Relaxed crystal structures

Cu2CdSiTe2Se2 (Fmm2), relaxed in r2SCAN+rVV10:
{"group": "Fmm2", "cell": {"a": 8.347, "b": 8.419, "c": 11.27}, "sites": [["Cu", "8b", 0.25, 0.25, 0], ["Cd", "4a", 0, 0, 0.2271], ["Si", "4a", 0, 0, 0.7296], ["Te", "8c", 0, 0.2308, 0.8715], ["Se", "8d", 0.2215, 0, 0.6047]]}

Cu2CdSiTe2Se2 (C2), relaxed in r2SCAN+rVV10:
{"group": "C2", "cell": {"a": 12.648, "b": 5.923, "c": 5.903, "beta": 116.56}, "sites": [["Si", "2a", 0, 0.028, 0], ["Cd", "2b", 0, 0.4895, 0.5], ["Cu", "4c", 0.2499, -0.0012, 0.7758], ["Se", "4c", 0.1297, 0.2345, 0.9021], ["Te", "4c", 0.137, 0.7809, 0.3622]]}

NaZn2InTe4 (I-42m), relaxed in r2SCAN+rVV10:
{"group": "I-42m", "cell": {"a": 6.377, "c": 12.741}, "sites": [["Na", "2a", 0, 0, 0], ["Zn", "4d", 0, 0.5, 0.25], ["In", "2b", 0, 0, 0.5], ["Te", "8i", 0.2413, 0.2413, 0.3617]]}

NaZn2InTe4 (I-4), relaxed in r2SCAN+rVV10:
{"group": "I-4", "cell": {"a": 6.4, "c": 12.606}, "sites": [["Zn", "2a", 0, 0, 0], ["In", "2b", 0, 0, 0.5], ["Zn", "2c", 0, 0.5, 0.25], ["Na", "2d", 0, 0.5, 0.75], ["Te", "8g", 0.2204, 0.2587, 0.1222]]}
